Relaxed structures from a DFT study of these cases:
- dicarbonyl(cyclopentadienyl)cobalt adsorbed on amorphous Si3N4 with 4.3 NH2 and 4.3 NH per nm²
- the reaction CoCp(CO)2 → Co(C5H5)(CO)* + CO (CoCp(CO)2 = dicarbonyl(cyclopentadienyl)cobalt) on amorphous Si3N4 with 4.3 NH2 and 4.3 NH per nm²
- the reaction CoCp(CO)2 → CoC7H5O2* (in which the surface's Si-N bond parts; CoCp(CO)2 = dicarbonyl(cyclopentadienyl)cobalt) on amorphous Si3N4 with 4.3 NH2 and 4.3 NH per nm²
- the reaction N-H* + CoCp(CO)2 → N-Co(CO)2* + CpH (CoCp(CO)2 = dicarbonyl(cyclopentadienyl)cobalt) on amorphous Si3N4 with 4.3 NH2 and 4.3 NH per nm²

They can include metastable forms and reference structures, such as a clean host or a free molecule. Learned potentials proposed many of the starting structures, and made any amorphous part.

A slab (C7CoH33N46O2Si31), relaxed in r2SCAN+rVV10 with the first 39 atoms held:
120
Lattice="10.7284 0 0 0.5929 10.8538 0 0 0 30" pbc="T T F"
H 2.188 4.547 6
H 5.754 2.33 6.18
H 10.494 4.26 6.169
H 3.997 7.335 6.398
H 6.981 8.052 6.418
H 3.483 2.948 6.589
H 6.258 10.457 6.727
H 5.228 4.858 6.786
Si 1.007 4.578 6.898
H 1.956 8.568 7.009
H 10.335 1.802 7.178
N 3.734 6.919 7.282
Si 5.192 1.868 7.478
N 3.711 2.662 7.536
N 8.811 6.255 7.483
H 2.967 10.382 7.474
N 5.474 0.144 7.553
H 8.732 0.884 7.606
H 11.187 8.916 7.608
N 0.959 6.191 7.706
Si 7.428 7.49 7.714
N 8.138 0.096 7.828
Si 4.791 5.75 7.882
Si 2.231 7.385 7.867
N 10.335 8.554 8.019
N 1.193 3.546 8.276
Si 10.277 6.88 8.401
N 3.258 10.443 8.433
Si 10.619 2.415 8.501
N 6.178 6.616 8.522
Si 6.696 0.455 8.708
N 6.376 2.136 8.84
Si 2.89 3.427 8.774
Si 9.291 9.658 8.783
Si 8.696 4.95 8.914
N 7.897 8.588 8.904
N 9.094 3.269 8.985
N 3.942 4.813 9.137
N 2.371 7.853 9.543
Si 2.255 0.797 9.611
N 0.535 1.144 9.565
Si 3.472 9.262 9.638
Si 7.492 3.032 9.844
N 9.797 5.968 9.788
N 7.276 4.749 9.899
N 3.075 2.263 9.996
N 4.975 8.642 9.988
Si 6.624 8.931 10.008
Si 6.405 6.202 10.219
N 7.1 10.533 10.34
N 9.647 10.524 10.301
Si 3.916 5.081 10.822
N 3.399 10.565 10.81
Si 10.523 0.265 10.897
Si 2.001 7.074 11.112
N 6.933 7.642 11.15
N 4.994 6.273 11.227
N 2.303 5.342 11.285
Si 10.056 5.748 11.448
N 7.772 2.46 11.466
Si 8.432 10.297 11.487
Si 3.642 2.437 11.623
N 4.636 3.777 11.608
Si 4.788 7.949 11.626
N 0.961 9.674 11.599
N 10.53 4.107 11.812
N 0.414 7.043 11.756
N 3.081 8.021 12.138
N 4.722 1.245 12.227
N 10.454 1.348 12.277
Si 9.425 2.782 12.273
N 8.965 8.819 12.305
Si 4.329 10.7 12.274
Si 1.46 4.256 12.398
Si 10.639 8.556 12.406
Si 6.429 1.741 12.53
H 5.043 4.048 12.495
N 8.755 6.038 12.518
N 2.212 2.684 12.582
Si 7.898 7.489 12.564
N 5.224 9.285 12.696
Si 2.13 9.361 12.841
H 6.188 9.572 12.84
N 7.271 0.281 12.859
H 8.513 5.272 13.14
Si 1.245 1.397 13.237
N 2.914 10.83 13.328
H 8.173 10.845 13.774
N 6.217 2.74 13.901
N 8.987 3.254 13.884
N 0.841 8.806 13.861
N 1.574 4.955 13.97
N 6.988 7.408 14.005
H 6.8 3.535 14.11
H 1.198 5.885 14.093
H 6.227 8.019 14.251
H 8.463 2.583 14.432
H 5.32 2.759 14.358
H 9.814 3.501 14.418
H 3.571 6.85 14.388
H 0.958 8.179 14.646
H 1.286 4.355 14.733
N 0.761 1.833 14.838
H 7.416 6.992 14.818
H 10.699 1.304 15.187
C 3.804 7.081 15.416
H 4.229 9.26 15.38
H 1.509 1.721 15.513
C 4.15 8.341 15.943
H 3.462 5.128 16.437
C 3.743 6.167 16.516
O 10.744 6.103 16.948
C 0.979 6.736 16.929
Co 2.405 7.681 16.858
C 1.577 9.164 17.111
O 1.033 10.166 17.264
C 4.345 8.198 17.368
C 4.122 6.85 17.716
H 4.603 8.996 18.047
H 4.182 6.422 18.703

A slab (C7CoH33N46O2Si31), relaxed in r2SCAN+rVV10 with the first 39 atoms held:
120
Lattice="10.7284 0 0 0.5929 10.8538 0 0 0 30" pbc="T T F"
H 2.188 4.547 6
H 5.754 2.33 6.18
H 10.494 4.26 6.169
H 3.997 7.335 6.398
H 6.981 8.052 6.418
H 3.483 2.948 6.589
H 6.258 10.457 6.727
H 5.228 4.858 6.786
Si 1.007 4.578 6.898
H 1.956 8.568 7.009
H 10.335 1.802 7.178
N 3.734 6.919 7.282
Si 5.192 1.868 7.478
N 3.711 2.662 7.536
N 8.811 6.255 7.483
H 2.967 10.382 7.474
N 5.474 0.144 7.553
H 8.732 0.884 7.606
H 11.187 8.916 7.608
N 0.959 6.191 7.706
Si 7.428 7.49 7.714
N 8.138 0.096 7.828
Si 4.791 5.75 7.882
Si 2.231 7.385 7.867
N 10.335 8.554 8.019
N 1.193 3.546 8.276
Si 10.277 6.88 8.401
N 3.258 10.443 8.433
Si 10.619 2.415 8.501
N 6.178 6.616 8.522
Si 6.696 0.455 8.708
N 6.376 2.136 8.84
Si 2.89 3.427 8.774
Si 9.291 9.658 8.783
Si 8.696 4.95 8.914
N 7.897 8.588 8.904
N 9.094 3.269 8.985
N 3.942 4.813 9.137
N 2.371 7.853 9.543
Si 2.233 0.799 9.611
N 0.518 1.112 9.585
Si 3.467 9.266 9.635
Si 7.501 3.03 9.834
N 9.795 5.981 9.788
N 7.269 4.738 9.879
N 3.064 2.259 9.995
N 4.982 8.69 10.018
Si 6.645 8.919 10.023
Si 6.402 6.184 10.205
N 7.125 10.533 10.33
N 9.71 10.441 10.353
Si 3.892 5.102 10.823
N 3.345 10.555 10.818
Si 10.547 0.239 11.005
Si 1.957 7.088 11.121
N 6.97 7.585 11.086
N 4.985 6.287 11.213
N 2.278 5.365 11.299
N 7.814 2.467 11.449
Si 10.023 5.768 11.447
Si 8.42 10.331 11.501
Si 3.654 2.465 11.615
N 4.63 3.808 11.589
Si 4.744 7.945 11.603
N 10.516 4.146 11.803
N 11.098 7.092 11.784
N 0.869 9.698 12.042
N 3.061 8.021 12.094
N 4.773 1.277 12.172
Si 4.398 10.731 12.221
N 10.53 1.411 12.277
Si 9.462 2.792 12.273
N 8.827 8.844 12.321
Si 1.43 4.263 12.411
Si 6.478 1.788 12.524
H 5.09 4.027 12.469
N 8.676 6.018 12.477
Si 10.474 8.512 12.543
N 2.24 2.726 12.594
Si 7.823 7.483 12.551
N 5.274 9.284 12.631
N 7.422 0.411 12.885
Si 2.285 9.352 12.943
H 8.582 5.339 13.224
N 2.438 0.021 13.315
Si 1.318 1.404 13.28
H 5.181 9.107 13.627
H 7.877 10.693 13.706
N 6.216 2.898 13.8
N 9.09 3.222 13.922
N 1.29 4.807 14.039
N 7.098 7.428 14.102
H 7.021 3.365 14.198
H 9.874 3.737 14.319
H 0.93 5.729 14.261
N 10.532 8.277 14.293
O 1.981 8.671 14.427
H 8.87 2.439 14.527
H 5.484 2.709 14.468
H 6.711 6.57 14.466
H 2.082 4.637 14.644
H 6.702 8.222 14.572
H 9.68 7.958 14.734
N 0.863 1.508 14.917
C 0.92 8.146 15.052
H 0.389 2.309 15.3
H 1.502 1.098 15.58
H 9.411 5.901 15.865
Co 1.034 7.304 16.649
C 2.729 7.386 16.609
O 3.887 7.424 16.556
C 9.965 6.246 16.728
H 9.148 8.313 17.049
H 0.583 4.532 17.191
C 10.96 5.525 17.424
C 9.825 7.529 17.356
C 10.723 7.594 18.448
C 0.716 6.366 18.473
H 10.855 8.426 19.119
H 1.508 6.115 19.162

A slab (C7CoH33N46O2Si31), relaxed in r2SCAN+rVV10 with the first 39 atoms held:
120
Lattice="10.7284 0 0 0.5929 10.8538 0 0 0 30" pbc="T T F"
H 2.188 4.547 6
H 5.754 2.33 6.18
H 10.494 4.26 6.169
H 3.997 7.335 6.398
H 6.981 8.052 6.418
H 3.483 2.948 6.589
H 6.258 10.457 6.727
H 5.228 4.858 6.786
Si 1.007 4.578 6.898
H 1.956 8.568 7.009
H 10.335 1.802 7.178
N 3.734 6.919 7.282
Si 5.192 1.868 7.478
N 3.711 2.662 7.536
N 8.811 6.255 7.483
H 2.967 10.382 7.474
N 5.474 0.144 7.553
H 8.732 0.884 7.606
H 11.187 8.916 7.608
N 0.959 6.191 7.706
Si 7.428 7.49 7.714
N 8.138 0.096 7.828
Si 4.791 5.75 7.882
Si 2.231 7.385 7.867
N 10.335 8.554 8.019
N 1.193 3.546 8.276
Si 10.277 6.88 8.401
N 3.258 10.443 8.433
Si 10.619 2.415 8.501
N 6.178 6.616 8.522
Si 6.696 0.455 8.708
N 6.376 2.136 8.84
Si 2.89 3.427 8.774
Si 9.291 9.658 8.783
Si 8.696 4.95 8.914
N 7.897 8.588 8.904
N 9.094 3.269 8.985
N 3.942 4.813 9.137
N 2.371 7.853 9.543
Si 2.26 0.795 9.616
N 0.538 1.142 9.569
Si 3.484 9.261 9.63
Si 7.497 3.028 9.841
N 9.802 5.96 9.787
N 7.273 4.739 9.891
N 3.081 2.259 9.993
N 4.979 8.627 10.001
Si 6.638 8.914 10.039
Si 6.427 6.2 10.217
N 7.098 10.529 10.339
N 9.643 10.526 10.316
Si 3.918 5.101 10.821
N 3.42 10.559 10.809
Si 10.521 0.275 10.905
Si 1.962 7.066 11.101
N 7.043 7.589 11.095
N 5.014 6.284 11.248
N 2.292 5.346 11.267
Si 10.031 5.741 11.45
N 7.787 2.457 11.465
Si 8.419 10.34 11.505
Si 3.653 2.449 11.616
N 4.638 3.793 11.595
Si 4.7 7.945 11.616
N 0.958 9.688 11.617
N 10.527 4.114 11.835
N 11.106 7.052 11.758
N 3.032 7.994 12.139
N 4.735 1.269 12.237
N 10.474 1.355 12.287
Si 9.43 2.78 12.289
Si 4.372 10.707 12.263
Si 1.467 4.264 12.4
Si 10.635 8.572 12.42
N 8.957 8.87 12.378
Si 6.441 1.775 12.543
H 5.069 4.048 12.475
N 8.71 6.017 12.503
Si 7.916 7.51 12.55
N 2.226 2.696 12.57
N 5.261 9.282 12.584
Si 2.144 9.366 12.834
N 7.371 0.386 12.898
Si 1.272 1.408 13.232
H 8.625 5.355 13.268
N 2.938 10.833 13.321
H 5.72 9.097 13.47
H 7.741 10.626 13.67
N 6.195 2.804 13.888
N 8.994 3.214 13.915
N 0.868 8.792 13.876
N 1.606 4.97 13.962
N 7.041 7.649 14.033
H 1.225 5.897 14.09
H 6.866 3.496 14.181
H 5.29 2.873 14.323
H 8.553 2.473 14.45
H 9.823 3.497 14.429
H 6.496 6.861 14.358
H 0.999 8.065 14.565
H 1.351 4.373 14.738
H 9.768 10.611 14.672
N 0.825 1.888 14.832
H 7.558 8.049 14.81
H 10.741 1.43 15.223
H 1.586 1.8 15.495
C 9.597 10.678 15.736
H 6.925 0.596 15.918
O 10.046 6.672 15.996
C 7.832 0.245 16.388
C 9.565 7.652 16.364
H 0.799 9.899 16.544
C 10.542 10.287 16.752
Co 8.869 9.117 16.92
C 7.429 8.355 17.461
C 8.046 0.111 17.807
O 6.465 7.836 17.815
C 9.963 10.508 18.03
H 7.315 0.33 18.571
H 10.423 10.32 18.987

A slab (C7CoH33N46O2Si31), relaxed in r2SCAN+rVV10 with the first 39 atoms held:
120
Lattice="10.7284 0 0 0.5929 10.8538 0 0 0 30" pbc="T T F"
H 2.188 4.547 6
H 5.754 2.33 6.18
H 10.494 4.26 6.169
H 3.997 7.335 6.398
H 6.981 8.052 6.418
H 3.483 2.948 6.589
H 6.258 10.457 6.727
H 5.228 4.858 6.786
Si 1.007 4.578 6.898
H 1.956 8.568 7.009
H 10.335 1.802 7.178
N 3.734 6.919 7.282
Si 5.192 1.868 7.478
N 3.711 2.662 7.536
N 8.811 6.255 7.483
H 2.967 10.382 7.474
N 5.474 0.144 7.553
H 8.732 0.884 7.606
H 11.187 8.916 7.608
N 0.959 6.191 7.706
Si 7.428 7.49 7.714
N 8.138 0.096 7.828
Si 4.791 5.75 7.882
Si 2.231 7.385 7.867
N 10.335 8.554 8.019
N 1.193 3.546 8.276
Si 10.277 6.88 8.401
N 3.258 10.443 8.433
Si 10.619 2.415 8.501
N 6.178 6.616 8.522
Si 6.696 0.455 8.708
N 6.376 2.136 8.84
Si 2.89 3.427 8.774
Si 9.291 9.658 8.783
Si 8.696 4.95 8.914
N 7.897 8.588 8.904
N 9.094 3.269 8.985
N 3.942 4.813 9.137
N 2.371 7.853 9.543
Si 2.236 0.8 9.611
N 0.522 1.116 9.585
Si 3.467 9.266 9.637
Si 7.501 3.029 9.835
N 9.793 5.983 9.791
N 7.27 4.739 9.883
N 3.067 2.26 9.996
N 4.981 8.691 10.017
Si 6.642 8.922 10.02
Si 6.397 6.182 10.203
N 7.124 10.535 10.326
N 9.712 10.451 10.347
Si 3.89 5.097 10.822
N 3.346 10.556 10.82
Si 10.55 0.244 11.001
Si 1.965 7.086 11.121
N 6.949 7.589 11.091
N 4.979 6.283 11.204
N 2.277 5.361 11.297
N 7.813 2.465 11.449
Si 10.025 5.771 11.452
Si 8.421 10.338 11.492
Si 3.655 2.462 11.617
N 4.63 3.806 11.591
Si 4.758 7.94 11.605
N 10.514 4.148 11.808
N 11.105 7.092 11.78
N 0.877 9.7 12.03
N 3.069 8.018 12.099
N 4.773 1.275 12.174
Si 4.4 10.728 12.223
N 10.527 1.409 12.278
Si 9.46 2.793 12.279
N 8.829 8.842 12.286
Si 1.43 4.261 12.414
Si 6.478 1.785 12.527
H 5.09 4.032 12.469
N 8.69 6.037 12.495
Si 7.817 7.489 12.545
Si 10.474 8.518 12.515
N 2.239 2.721 12.595
N 5.282 9.286 12.628
N 7.424 0.408 12.882
Si 2.286 9.347 12.943
H 8.55 5.326 13.204
N 2.439 0.015 13.322
Si 1.315 1.399 13.279
H 5.211 9.097 13.623
H 7.881 10.688 13.702
N 6.209 2.884 13.807
N 9.073 3.227 13.916
N 1.304 4.807 14.039
N 6.978 7.426 14.046
H 6.991 3.386 14.203
H 9.818 3.776 14.34
H 0.937 5.721 14.28
N 10.517 8.301 14.267
O 1.97 8.661 14.433
H 8.823 2.463 14.532
H 5.454 2.717 14.454
H 6.801 8.266 14.572
H 2.084 4.611 14.651
H 7.246 6.687 14.682
H 9.653 8.028 14.715
N 0.847 1.502 14.913
C 0.885 8.158 15.04
H 0.332 2.289 15.27
H 1.523 1.17 15.584
H 3.751 6.984 15.939
O 9.194 6.16 16.377
C 10.244 6.644 16.532
Co 1.046 7.347 16.655
C 3.111 7.132 16.797
H 2.966 9.362 16.91
C 2.691 8.402 17.317
H 2.582 5.059 17.422
C 2.488 6.124 17.563
C 1.826 8.177 18.416
C 1.673 6.768 18.548
H 1.345 8.931 19.019
H 1.041 6.266 19.264

A slab (C7CoH33N46O2Si31), relaxed in r2SCAN+rVV10 with the first 39 atoms held:
120
Lattice="10.7284 0 0 0.5929 10.8538 0 0 0 30" pbc="T T F"
H 2.188 4.547 6
H 5.754 2.33 6.18
H 10.494 4.26 6.169
H 3.997 7.335 6.398
H 6.981 8.052 6.418
H 3.483 2.948 6.589
H 6.258 10.457 6.727
H 5.228 4.858 6.786
Si 1.007 4.578 6.898
H 1.956 8.568 7.009
H 10.335 1.802 7.178
N 3.734 6.919 7.282
Si 5.192 1.868 7.478
N 3.711 2.662 7.536
N 8.811 6.255 7.483
H 2.967 10.382 7.474
N 5.474 0.144 7.553
H 8.732 0.884 7.606
H 11.187 8.916 7.608
N 0.959 6.191 7.706
Si 7.428 7.49 7.714
N 8.138 0.096 7.828
Si 4.791 5.75 7.882
Si 2.231 7.385 7.867
N 10.335 8.554 8.019
N 1.193 3.546 8.276
Si 10.277 6.88 8.401
N 3.258 10.443 8.433
Si 10.619 2.415 8.501
N 6.178 6.616 8.522
Si 6.696 0.455 8.708
N 6.376 2.136 8.84
Si 2.89 3.427 8.774
Si 9.291 9.658 8.783
Si 8.696 4.95 8.914
N 7.897 8.588 8.904
N 9.094 3.269 8.985
N 3.942 4.813 9.137
N 2.371 7.853 9.543
Si 2.264 0.795 9.617
N 0.542 1.141 9.563
Si 3.485 9.26 9.63
Si 7.494 3.03 9.839
N 9.799 5.964 9.786
N 7.274 4.742 9.893
N 3.082 2.262 9.998
N 4.979 8.624 9.996
Si 6.635 8.92 10.035
Si 6.422 6.2 10.217
N 7.101 10.532 10.343
N 9.646 10.527 10.309
Si 3.916 5.094 10.822
N 3.427 10.558 10.808
Si 10.524 0.273 10.897
Si 1.968 7.066 11.099
N 7.02 7.599 11.11
N 5.01 6.28 11.244
N 2.293 5.344 11.27
Si 10.041 5.742 11.446
N 7.781 2.461 11.46
Si 8.427 10.34 11.504
Si 3.651 2.446 11.625
N 4.633 3.792 11.609
Si 4.709 7.94 11.617
N 0.967 9.687 11.607
N 10.527 4.108 11.813
N 0.385 7.053 11.754
N 3.038 7.996 12.135
N 4.738 1.265 12.241
N 10.471 1.357 12.272
Si 9.427 2.779 12.273
Si 4.375 10.705 12.264
Si 1.459 4.258 12.391
Si 10.644 8.576 12.413
N 8.97 8.865 12.354
Si 6.445 1.773 12.549
H 5.039 4.062 12.497
N 8.731 6.027 12.511
Si 7.932 7.516 12.537
N 2.22 2.692 12.581
N 5.24 9.272 12.609
Si 2.146 9.364 12.832
N 7.376 0.381 12.89
Si 1.261 1.398 13.226
H 8.586 5.321 13.226
N 2.938 10.832 13.317
H 5.905 9.158 13.366
H 7.899 10.691 13.737
N 6.203 2.794 13.898
N 8.993 3.241 13.891
N 0.861 8.805 13.872
N 1.563 4.967 13.953
N 7.078 7.689 14.044
H 6.82 3.554 14.135
H 1.226 5.912 14.065
H 5.289 2.868 14.315
H 6.417 6.956 14.273
H 8.485 2.542 14.422
H 9.828 3.473 14.419
H 1.005 8.11 14.593
H 1.294 4.389 14.738
N 0.769 1.829 14.829
O 4.659 5.686 14.78
H 7.71 7.803 14.827
H 10.678 1.339 15.162
H 4.535 9.526 15.186
H 1.503 1.738 15.52
C 4.06 6.375 15.483
H 2.018 9.91 15.976
C 4.133 9.263 16.152
Co 3.268 7.42 16.589
C 2.804 9.467 16.569
C 1.96 6.346 16.845
O 1.077 5.629 17.034
H 5.885 8.311 17.187
C 4.848 8.607 17.22
C 2.682 8.9 17.878
C 3.96 8.409 18.297
H 1.776 8.862 18.464
H 4.183 7.939 19.241

A slab (C7CoH33N46O2Si31), relaxed in r2SCAN+rVV10 with the first 39 atoms held:
120
Lattice="10.7284 0 0 0.5929 10.8538 0 0 0 30" pbc="T T F"
H 2.188 4.547 6
H 5.754 2.33 6.18
H 10.494 4.26 6.169
H 3.997 7.335 6.398
H 6.981 8.052 6.418
H 3.483 2.948 6.589
H 6.258 10.457 6.727
H 5.228 4.858 6.786
Si 1.007 4.578 6.898
H 1.956 8.568 7.009
H 10.335 1.802 7.178
N 3.734 6.919 7.282
Si 5.192 1.868 7.478
N 3.711 2.662 7.536
N 8.811 6.255 7.483
H 2.967 10.382 7.474
N 5.474 0.144 7.553
H 8.732 0.884 7.606
H 11.187 8.916 7.608
N 0.959 6.191 7.706
Si 7.428 7.49 7.714
N 8.138 0.096 7.828
Si 4.791 5.75 7.882
Si 2.231 7.385 7.867
N 10.335 8.554 8.019
N 1.193 3.546 8.276
Si 10.277 6.88 8.401
N 3.258 10.443 8.433
Si 10.619 2.415 8.501
N 6.178 6.616 8.522
Si 6.696 0.455 8.708
N 6.376 2.136 8.84
Si 2.89 3.427 8.774
Si 9.291 9.658 8.783
Si 8.696 4.95 8.914
N 7.897 8.588 8.904
N 9.094 3.269 8.985
N 3.942 4.813 9.137
N 2.371 7.853 9.543
Si 2.259 0.794 9.617
N 0.536 1.136 9.561
Si 3.486 9.26 9.629
Si 7.496 3.03 9.837
N 9.805 5.959 9.786
N 7.272 4.74 9.887
N 3.075 2.26 9.998
N 4.98 8.627 10.004
Si 6.64 8.916 10.039
Si 6.424 6.198 10.214
N 7.098 10.53 10.345
N 9.639 10.517 10.317
Si 3.917 5.099 10.822
N 3.422 10.557 10.809
Si 10.517 0.269 10.896
Si 1.961 7.066 11.101
N 7.041 7.586 11.093
N 5.013 6.283 11.248
N 2.29 5.346 11.263
Si 10.04 5.738 11.446
N 7.787 2.465 11.457
Si 8.417 10.336 11.514
Si 3.651 2.448 11.623
N 4.629 3.793 11.598
Si 4.705 7.943 11.617
N 0.956 9.681 11.606
N 10.533 4.111 11.833
N 11.107 7.053 11.763
N 3.034 7.991 12.144
N 4.74 1.269 12.241
N 10.476 1.354 12.269
Si 9.431 2.775 12.275
Si 4.378 10.707 12.264
Si 1.47 4.263 12.398
Si 10.63 8.575 12.422
N 8.951 8.861 12.383
Si 6.449 1.777 12.545
H 5.08 4.024 12.477
N 8.718 6.008 12.497
Si 7.919 7.498 12.54
N 2.222 2.695 12.583
N 5.266 9.278 12.588
Si 2.141 9.37 12.821
N 7.383 0.391 12.895
Si 1.265 1.401 13.225
H 8.606 5.323 13.237
N 2.936 10.831 13.312
H 5.7 9.118 13.491
H 7.914 10.709 13.748
N 6.196 2.862 13.838
N 9.005 3.202 13.909
N 0.863 8.81 13.874
N 1.621 4.984 13.954
N 7.035 7.581 14.034
H 1.268 5.922 14.075
H 6.916 3.478 14.181
H 6.56 6.731 14.314
H 8.558 2.445 14.417
H 5.368 2.805 14.407
H 9.857 3.42 14.418
H 0.976 8.112 14.595
N 0.771 1.834 14.826
H 1.41 4.403 14.753
H 7.576 7.933 14.812
H 3.877 7.941 14.86
H 10.727 1.286 15.187
H 1.528 1.818 15.498
O 3.881 1.872 15.91
C 3.898 8.308 15.876
H 2.239 9.785 15.926
O 7.788 10.209 16.084
C 4.09 0.763 16.151
C 6.653 10.118 16.279
C 3.033 9.27 16.447
Co 4.972 9.979 16.547
H 5.669 7.27 16.756
C 4.845 7.956 16.88
C 3.408 9.466 17.827
C 4.519 8.648 18.097
H 2.933 10.146 18.515
H 5.058 8.579 19.028

A slab (H28N46Si31), relaxed in r2SCAN+rVV10 with the first 39 atoms held:
105
Lattice="10.7284 0 0 0.5929 10.8538 0 0 0 30" pbc="T T F"
H 2.188 4.547 6
H 5.754 2.33 6.18
H 10.494 4.26 6.169
H 3.997 7.335 6.398
H 6.981 8.052 6.418
H 3.483 2.948 6.589
H 6.258 10.457 6.727
H 5.228 4.858 6.786
Si 1.007 4.578 6.898
H 1.956 8.568 7.009
H 10.335 1.802 7.178
N 3.734 6.919 7.282
Si 5.192 1.868 7.478
N 3.711 2.662 7.536
N 8.811 6.255 7.483
H 2.967 10.382 7.474
N 5.474 0.144 7.553
H 8.732 0.884 7.606
H 11.187 8.916 7.608
N 0.959 6.191 7.706
Si 7.428 7.49 7.714
N 8.138 0.096 7.828
Si 4.791 5.75 7.882
Si 2.231 7.385 7.867
N 10.335 8.554 8.019
N 1.193 3.546 8.276
Si 10.277 6.88 8.401
N 3.258 10.443 8.433
Si 10.619 2.415 8.501
N 6.178 6.616 8.522
Si 6.696 0.455 8.708
N 6.376 2.136 8.84
Si 2.89 3.427 8.774
Si 9.291 9.658 8.783
Si 8.696 4.95 8.914
N 7.897 8.588 8.904
N 9.094 3.269 8.985
N 3.942 4.813 9.137
N 2.371 7.853 9.543
Si 2.256 0.797 9.613
N 0.537 1.143 9.565
Si 3.473 9.263 9.639
Si 7.495 3.03 9.847
N 9.79 5.977 9.785
N 7.28 4.749 9.906
N 3.078 2.261 9.995
N 4.974 8.64 9.989
Si 6.623 8.931 10.008
Si 6.405 6.203 10.217
N 7.104 10.533 10.341
N 9.654 10.523 10.304
Si 3.923 5.075 10.825
N 3.4 10.565 10.812
Si 10.532 0.265 10.906
Si 2.001 7.068 11.114
N 6.937 7.64 11.146
N 4.995 6.274 11.227
N 2.308 5.334 11.294
Si 10.042 5.753 11.44
N 7.782 2.451 11.466
Si 8.437 10.297 11.485
Si 3.648 2.439 11.621
N 4.647 3.773 11.6
Si 4.781 7.947 11.629
N 0.958 9.667 11.61
N 10.508 4.111 11.776
N 0.411 7.034 11.761
N 3.078 8.013 12.142
N 4.721 1.245 12.237
N 10.479 1.349 12.284
Si 9.44 2.764 12.268
N 8.967 8.817 12.308
Si 4.325 10.7 12.285
Si 1.424 4.237 12.367
Si 10.64 8.551 12.408
Si 6.434 1.736 12.535
H 5.094 4.008 12.481
N 8.76 6.047 12.537
N 2.212 2.7 12.572
Si 7.892 7.496 12.563
N 5.223 9.283 12.692
Si 2.132 9.348 12.844
H 6.187 9.574 12.83
N 7.277 0.275 12.861
H 8.412 5.257 13.068
Si 1.284 1.402 13.281
N 2.905 10.814 13.328
H 8.173 10.827 13.774
N 6.229 2.798 13.851
N 9.052 3.248 13.896
N 0.845 8.786 13.872
N 1.283 4.831 13.999
N 6.973 7.422 14
H 0.945 5.784 14.068
H 6.988 3.37 14.189
H 6.217 8.045 14.234
H 9.826 3.779 14.286
H 8.832 2.494 14.535
H 5.47 2.661 14.498
H 2.131 4.749 14.547
H 0.95 8.109 14.613
H 7.401 7.012 14.816
N 0.997 1.761 14.922
H 0.676 2.674 15.199
H 0.674 1.028 15.533

A slab (C6CoH33N46OSi31), relaxed in r2SCAN+rVV10 with the first 39 atoms held:
118
Lattice="10.7284 0 0 0.5929 10.8538 0 0 0 30" pbc="T T F"
H 2.188 4.547 6
H 5.754 2.33 6.18
H 10.494 4.26 6.169
H 3.997 7.335 6.398
H 6.981 8.052 6.418
H 3.483 2.948 6.589
H 6.258 10.457 6.727
H 5.228 4.858 6.786
Si 1.007 4.578 6.898
H 1.956 8.568 7.009
H 10.335 1.802 7.178
N 3.734 6.919 7.282
Si 5.192 1.868 7.478
N 3.711 2.662 7.536
N 8.811 6.255 7.483
H 2.967 10.382 7.474
N 5.474 0.144 7.553
H 8.732 0.884 7.606
H 11.187 8.916 7.608
N 0.959 6.191 7.706
Si 7.428 7.49 7.714
N 8.138 0.096 7.828
Si 4.791 5.75 7.882
Si 2.231 7.385 7.867
N 10.335 8.554 8.019
N 1.193 3.546 8.276
Si 10.277 6.88 8.401
N 3.258 10.443 8.433
Si 10.619 2.415 8.501
N 6.178 6.616 8.522
Si 6.696 0.455 8.708
N 6.376 2.136 8.84
Si 2.89 3.427 8.774
Si 9.291 9.658 8.783
Si 8.696 4.95 8.914
N 7.897 8.588 8.904
N 9.094 3.269 8.985
N 3.942 4.813 9.137
N 2.371 7.853 9.543
Si 2.251 0.794 9.614
N 0.532 1.141 9.566
Si 3.478 9.262 9.636
N 9.789 5.975 9.785
Si 7.495 3.03 9.851
N 7.282 4.752 9.907
N 3.074 2.257 9.991
N 4.979 8.642 9.987
Si 6.626 8.935 10.009
Si 6.408 6.204 10.219
N 7.104 10.535 10.336
N 9.655 10.513 10.311
Si 3.929 5.07 10.828
N 3.385 10.555 10.815
Si 10.521 0.283 10.916
Si 2.012 7.055 11.101
N 4.998 6.273 11.224
N 6.933 7.648 11.159
N 2.313 5.329 11.304
Si 10.037 5.754 11.44
N 7.782 2.456 11.469
Si 8.429 10.304 11.493
Si 3.644 2.443 11.618
N 4.654 3.768 11.594
Si 4.8 7.947 11.628
N 0.414 7.042 11.728
N 0.937 9.695 11.665
N 10.499 4.118 11.799
N 3.085 8.007 12.127
N 4.71 1.245 12.226
N 10.478 1.36 12.29
Si 9.429 2.767 12.288
N 8.972 8.824 12.325
Si 4.321 10.703 12.285
Si 1.418 4.239 12.382
Si 10.633 8.537 12.387
Si 6.423 1.736 12.532
H 5.101 3.988 12.482
N 8.767 6.061 12.548
N 2.215 2.709 12.57
Si 7.889 7.507 12.584
N 5.217 9.287 12.694
Si 2.159 9.342 12.821
N 7.238 0.264 12.856
H 6.176 9.587 12.853
H 8.42 5.271 13.081
Si 1.285 1.416 13.298
N 2.896 10.811 13.331
H 7.603 0.049 13.776
N 6.207 2.818 13.831
N 9.029 3.205 13.921
N 0.927 8.565 13.878
N 1.252 4.828 14.01
N 6.969 7.425 14.016
H 1.201 7.611 14.101
H 7.001 3.328 14.193
H 0.644 5.622 14.166
H 9.808 3.702 14.34
H 6.265 8.1 14.27
H 8.814 2.418 14.527
H 5.506 2.603 14.524
H 2.092 4.921 14.567
H 7.438 7.06 14.832
N 1.022 1.822 14.923
H 0.827 2.78 15.169
O 8.497 0.032 15.5
H 0.586 1.136 15.525
C 10.035 10.19 15.531
H 3.251 8.001 15.587
Co 0.705 9.277 15.714
C 2.549 8.442 16.284
H 3.21 10.573 16.302
C 2.533 9.81 16.652
H 1.288 6.682 16.9
C 1.491 7.74 16.951
C 1.399 9.985 17.488
C 0.765 8.703 17.683
H 0.48 0.058 17.935
H 10.619 8.523 18.289
